Relaxed structures from a DFT study of the aqueous cleavage of the Si-N bond of Si(NH2)3-NHSiH3 (a cluster model of silicon nitride) by water (helped by HF); 3 further explicit waters

They can include metastable forms and fragments. Learned potentials proposed many of the starting structures.

The reactants' complex (1 F, 19 H, 4 N, 4 O and 2 Si atoms, singlet), relaxed in B3LYP-D4 in a continuum of water:
30
pbc="F F F"
N -0.761 -1.699 -0.245
Si -0.363 -0.908 1.373
N -1.178 -1.685 2.634
N 1.341 -1.098 1.421
N -0.909 0.687 1.234
Si -1.699 1.668 2.428
O 2.478 -0.07 -1.038
F 0.161 -0.335 -2.323
O -0.957 -1.164 -4.544
O -0.407 2.087 -1.366
O 2.25 2.612 -0.555
H -1.775 -1.805 -0.375
H -0.365 -2.645 -0.322
H -0.759 -2.463 3.139
H -2.193 -1.681 2.721
H 1.834 -0.558 2.134
H 1.712 -2.051 1.421
H -0.729 1.175 0.342
H -0.907 1.765 3.681
H -3.039 1.139 2.791
H -1.858 3.022 1.845
H 1.685 -0.18 -1.619
H -0.4 -1.152 -1.084
H 2.164 -0.427 -0.173
H -0.318 -1.748 -4.976
H -0.503 -0.86 -3.714
H 0.486 2.407 -1.115
H -0.231 1.212 -1.791
H 2.806 3.101 -1.18
H 2.433 1.654 -0.741

The products' complex (1 F, 19 H, 4 N, 4 O and 2 Si atoms, singlet), relaxed in B3LYP-D4 in a continuum of water:
30
pbc="F F F"
N -1.063 0.835 -0.084
Si 0.168 0.434 1.379
N -1.126 0.522 2.527
N 1.452 0.039 2.81
N 0.454 0.875 -2.648
Si 2.182 0.827 -2.515
O 0.559 -1.028 0.706
F -1.47 -2.006 -0.553
O -2.621 -1.966 1.853
O 1.143 1.743 1.011
O -0.98 -1.783 -3.085
H -1.635 1.675 0.049
H -1.7 0.043 -0.242
H -0.932 0.565 3.525
H 0.863 2.343 0.307
H 1.191 -0.794 3.346
H 2.381 -0.148 2.42
H -2.145 -1.181 2.201
H 2.646 2.115 -1.943
H 2.543 -0.29 -1.61
H 2.905 0.622 -3.803
H 1.565 0.807 3.479
H -0.004 -0.004 -2.927
H -2.258 -2.058 0.937
H 0.065 1.641 -3.201
H -1.948 1.086 2.318
H -1.166 -1.91 -2.112
H -0.374 -2.5 -3.321
H -0.541 0.95 -0.98
H -0.155 -1.456 0.154

An intermediate (1 F, 19 H, 4 N, 4 O and 2 Si atoms, singlet), relaxed in B3LYP-D4 in a continuum of water:
30
pbc="F F F"
N 0.059 -2.384 -1.626
Si -0.424 -0.451 -1.081
N 1.316 -0.146 -1.088
N -1.355 -0.374 -2.536
N -1.072 -1.109 0.403
Si -2.005 -0.246 1.564
O 2.332 -1.064 1.304
F -2.595 2.61 -1.435
O -0.846 1.206 -0.627
O 0.872 2.708 0.847
O 1.821 1.108 2.846
H 0.709 -2.821 -0.965
H 0.504 -2.433 -2.547
H 1.88 -0.661 -1.763
H 1.585 0.836 -1.149
H -1.65 -1.194 -3.056
H -1.968 0.415 -2.717
H -0.989 -2.107 0.587
H -2.443 -1.237 2.587
H -3.234 0.381 1.006
H -1.261 0.822 2.28
H 1.975 -0.733 0.42
H -0.765 -2.99 -1.669
H 3.282 -1.19 1.161
H -0.216 1.729 -0.071
H -1.837 1.992 -1.083
H 0.389 3.441 1.257
H 1.218 2.172 1.607
H 2.657 1.43 3.214
H 2.06 0.292 2.331

An intermediate (1 F, 19 H, 4 N, 4 O and 2 Si atoms, singlet), relaxed in B3LYP-D4 in a continuum of water:
30
pbc="F F F"
N 1.273 -0.167 2.129
Si 0.076 -0.779 0.688
N 1.407 -0.723 -0.443
N -0.367 -2.149 1.62
N -1.151 -1.385 -0.786
Si -2.894 -1.022 -0.527
O -0.865 0.581 0.838
F 0.061 2.909 0.258
O -0.714 0.295 -3.172
O 1.166 1.75 -1.827
O 2.263 2.536 1.551
H 0.751 -0.037 3.001
H 2.038 -0.815 2.342
H 2.353 -0.767 -0.066
H 1.363 -1.327 -1.263
H -0.937 -2.915 1.277
H 0.03 -2.359 2.53
H 1.363 0.904 -1.348
H -3.157 0.352 -0.99
H -3.662 -1.982 -1.356
H -3.244 -1.213 0.892
H 1.704 0.753 1.915
H -0.494 1.489 0.631
H -0.885 -0.871 -1.65
H -1.528 0.804 -3.303
H -1.004 -2.377 -1.006
H -0.081 0.929 -2.744
H 0.732 2.294 -1.119
H 2.973 2.545 0.892
H 1.431 2.746 1.037

An intermediate (1 F, 19 H, 4 N, 4 O and 2 Si atoms, singlet), relaxed in B3LYP-D4 in a continuum of water:
30
pbc="F F F"
N -2.021 -0.988 -0.375
Si -0.318 -0.275 -0.999
N -0.344 -1.278 -2.383
N -0.912 1.353 -0.856
N 0.583 -0.862 0.353
Si 1.282 -2.422 0.495
O 1.397 0.499 -1.761
F 1.768 1.081 2.183
O -0.608 2.071 1.899
O 2.899 1.656 0.009
O -2.347 0.018 2.359
H -1.99 -2.009 -0.297
H -2.824 -0.767 -0.975
H -1.148 -1.834 -2.656
H 0.376 -1.258 -3.097
H -0.437 2.09 -1.372
H -1.918 1.502 -0.916
H 0.945 -0.168 1.022
H 0.27 -3.483 0.244
H 2.409 -2.686 -0.447
H 1.81 -2.58 1.875
H 1.325 1.074 -2.541
H 1.988 0.984 -1.087
H 2.467 1.465 0.91
H -0.704 1.913 0.927
H 0.31 1.723 2.089
H -2.236 -0.632 0.576
H 2.908 2.62 -0.081
H -1.73 0.793 2.282
H -3.199 0.399 2.619
